Relaxed structures from a DFT study of Sn substituting for Ti at the (011) twin boundary in C54 TiSi2

They can include metastable forms and reference structures, such as a clean host or a free molecule. Learned potentials proposed many of the starting structures, and made any amorphous part.

A bicrystal and its third vector (Si128SnTi63), relaxed in r2SCAN:
192
Lattice="9.5577 5.9227 0 -9.5577 5.9227 0 0 0 23.9361" pbc="T T T"
Ti -0.639 1.707 0
Ti -4.143 4.67 0
Ti 0.636 4.67 0
Ti 5.414 4.669 0
Ti -5.418 7.631 0
Ti -0.641 7.63 0
Ti 4.139 7.63 0
Ti 0.637 10.591 0
Si -3.003 2.644 1.153
Si 1.777 2.645 1.154
Si -6.558 5.607 1.154
Si -1.779 5.607 1.153
Si 2.999 5.606 1.154
Si 7.777 5.608 1.154
Si -3.002 8.57 1.153
Si 1.778 8.569 1.154
Si 0.605 0.646 1.99
Si -5.385 3.607 1.991
Si -0.606 3.607 1.99
Si 4.173 3.607 1.991
Si -4.174 6.57 1.989
Si 0.603 6.57 1.993
Si 5.38 6.569 1.993
Si -0.607 9.529 1.991
Ti -1.78 1.571 3.026
Ti -3.003 4.534 3.026
Ti 1.777 4.534 3.03
Ti 6.555 4.533 3.028
Ti -6.555 7.494 3.024
Ti -1.778 7.493 3.025
Ti 2.998 7.493 3.029
Ti 1.776 10.456 3.027
Si 0.592 2.501 3.973
Si -5.365 5.467 3.976
Si -0.591 5.47 3.979
Si 4.19 5.465 3.98
Si -4.189 8.427 3.978
Si 0.584 8.426 3.979
Si 5.363 8.431 3.979
Si -0.592 11.387 3.973
Si -1.79 3.514 5.012
Si 2.996 3.513 5.016
Si -7.769 6.475 5.01
Si -2.989 6.481 5.022
Si 1.783 6.481 5.023
Si 6.557 6.474 5.013
Si -1.786 9.437 5.023
Si 2.994 9.445 5.017
Ti -0.598 1.478 5.966
Ti -4.183 4.44 5.978
Ti 0.599 4.432 5.96
Ti 5.378 4.432 5.981
Ti -5.371 7.397 5.978
Ti -0.595 7.401 5.994
Ti 4.173 7.401 5.976
Ti 0.596 10.364 5.966
Si -2.997 2.399 6.919
Si 1.795 2.394 6.92
Si -6.57 5.357 6.918
Si -1.786 5.356 6.925
Si 2.99 5.353 6.922
Si 7.763 5.364 6.919
Si -2.98 8.313 6.943
Si 1.787 8.328 6.926
Si 0.6 0.455 7.949
Si -0.588 3.373 7.931
Si -5.375 3.416 7.977
Si 4.185 3.406 7.964
Si -4.189 6.367 7.978
Si 0.606 6.384 7.994
Si 5.369 6.38 7.97
Si -0.601 9.357 7.977
Ti -1.792 1.379 8.918
Ti -2.996 4.331 8.928
Ti 1.777 4.321 8.912
Ti 6.568 4.35 8.925
Ti -6.565 7.305 8.926
Ti 2.989 7.306 8.941
Ti 1.778 10.277 8.925
Ti -1.775 7.284 8.961
Si -0.592 5.085 9.771
Si 4.213 5.247 9.944
Si 0.607 8.224 9.855
Si -0.574 11.225 9.921
Si 0.598 2.291 9.97
Si -5.421 5.241 9.953
Si 5.382 8.208 9.955
Si -4.187 8.269 9.966
Si -3.223 6.2 10.747
Si -1.812 3.233 10.824
Si 2.982 3.269 10.812
Si 1.965 6.098 10.804
Si -7.776 6.23 10.814
Si 6.577 6.219 10.812
Si 2.983 9.18 10.819
Si -1.726 9.322 10.821
Ti -0.627 1.229 11.969
Ti -4.15 4.172 11.968
Ti 0.622 4.183 11.968
Ti 5.43 4.177 11.969
Sn -0.709 6.803 11.968
Ti -5.409 7.191 11.969
Ti 4.156 7.163 11.969
Ti 0.608 10.143 11.968
Si -1.81 3.234 13.113
Si 2.983 3.27 13.124
Si 1.962 6.098 13.134
Si -7.776 6.228 13.124
Si 6.577 6.218 13.125
Si 2.984 9.18 13.118
Si -1.725 9.321 13.119
Si -3.221 6.2 13.191
Si 0.598 2.291 13.967
Si -5.421 5.242 13.983
Si 4.212 5.248 13.993
Si 5.383 8.208 13.982
Si -4.186 8.27 13.971
Si -0.574 11.226 14.014
Si 0.607 8.223 14.082
Si -0.592 5.086 14.167
Ti -1.793 1.381 15.017
Ti -2.997 4.33 15.009
Ti 1.777 4.32 15.026
Ti 6.567 4.351 15.013
Ti -6.565 7.307 15.009
Ti -1.773 7.285 14.974
Ti 2.989 7.308 14.994
Ti 1.777 10.276 15.013
Si 0.607 6.385 15.944
Si 0.599 0.454 15.989
Si -5.375 3.415 15.96
Si -0.588 3.371 16.004
Si 4.184 3.405 15.973
Si -4.189 6.365 15.959
Si 5.368 6.38 15.968
Si -0.601 9.355 15.96
Si -2.997 2.399 17.016
Si 1.794 2.395 17.015
Si -6.569 5.357 17.019
Si -1.786 5.355 17.011
Si 2.99 5.352 17.016
Si 7.763 5.363 17.018
Si -2.981 8.314 16.992
Si 1.786 8.328 17.01
Ti -0.595 7.399 17.944
Ti -0.598 1.475 17.972
Ti -4.183 4.441 17.957
Ti 0.599 4.434 17.974
Ti 5.377 4.434 17.954
Ti -5.37 7.396 17.958
Ti 4.173 7.4 17.963
Ti 0.596 10.367 17.968
Si -1.79 3.514 18.925
Si 2.996 3.514 18.92
Si -7.77 6.476 18.926
Si -2.99 6.482 18.914
Si 1.784 6.482 18.913
Si 6.557 6.474 18.922
Si -1.787 9.437 18.913
Si 2.994 9.445 18.919
Si 0.592 2.502 19.963
Si -5.365 5.468 19.959
Si -0.591 5.471 19.956
Si 4.19 5.465 19.955
Si -4.19 8.428 19.957
Si 0.583 8.428 19.957
Si 5.363 8.432 19.958
Si -0.592 11.387 19.962
Ti -1.779 1.571 20.909
Ti -3.003 4.534 20.911
Ti 1.777 4.533 20.908
Ti 6.555 4.532 20.91
Ti -6.555 7.494 20.911
Ti -1.779 7.494 20.91
Ti 2.999 7.494 20.907
Ti 1.776 10.456 20.91
Si 0.605 0.646 21.945
Si -5.385 3.607 21.945
Si -0.606 3.607 21.945
Si 4.173 3.607 21.944
Si -4.174 6.57 21.947
Si 0.603 6.57 21.942
Si 5.38 6.569 21.943
Si -0.607 9.529 21.945
Si -3.003 2.644 22.782
Si 1.777 2.645 22.782
Si -6.558 5.607 22.782
Si -1.779 5.607 22.782
Si 2.999 5.606 22.782
Si 7.777 5.608 22.781
Si -3.002 8.57 22.782
Si 1.778 8.569 22.782

A bicrystal and its third vector (Si32SnTi15), relaxed in r2SCAN:
48
Lattice="4.7789 0 -0.0001 0 5.9227 0 -0.0003 -0.0001 24.1133" pbc="T T T"
Ti 4.152 1.708 0
Ti 0.649 4.67 0
Si 1.787 2.647 1.154
Si 3.01 5.608 1.154
Si 0.616 0.647 1.989
Si 4.183 3.607 1.989
Ti 3.012 1.573 3.028
Ti 1.786 4.536 3.029
Si 0.598 2.509 3.975
Si 4.2 5.467 3.974
Si 1.79 0.561 5.014
Si 3.004 3.519 5.017
Ti 4.192 1.481 5.972
Ti 0.613 4.437 5.971
Si 1.807 2.391 6.93
Si 3 5.359 6.907
Si 4.184 3.395 7.95
Si 0.618 0.458 7.961
Ti 1.797 4.313 8.911
Ti 2.978 1.374 8.983
Si 4.2 5.129 9.766
Si 0.592 2.306 9.911
Si 1.663 0.166 10.752
Si 2.989 3.375 10.9
Sn 4.02 0.986 12.057
Ti 0.6 4.158 12.057
Si 2.989 3.374 13.215
Si 1.663 0.165 13.362
Si 0.591 2.306 14.203
Si 4.2 5.128 14.348
Ti 2.977 1.373 15.13
Ti 1.797 4.313 15.203
Si 0.618 0.458 16.153
Si 4.183 3.395 16.164
Si 1.807 2.391 17.184
Si 2.999 5.359 17.207
Ti 4.191 1.48 18.142
Ti 0.612 4.436 18.143
Si 1.79 0.56 19.1
Si 3.004 3.519 19.097
Si 0.597 2.509 20.139
Si 4.2 5.467 20.14
Ti 3.012 1.573 21.086
Ti 1.786 4.536 21.085
Si 0.616 0.647 22.125
Si 4.183 3.607 22.125
Si 1.787 2.647 22.959
Si 3.009 5.608 22.961
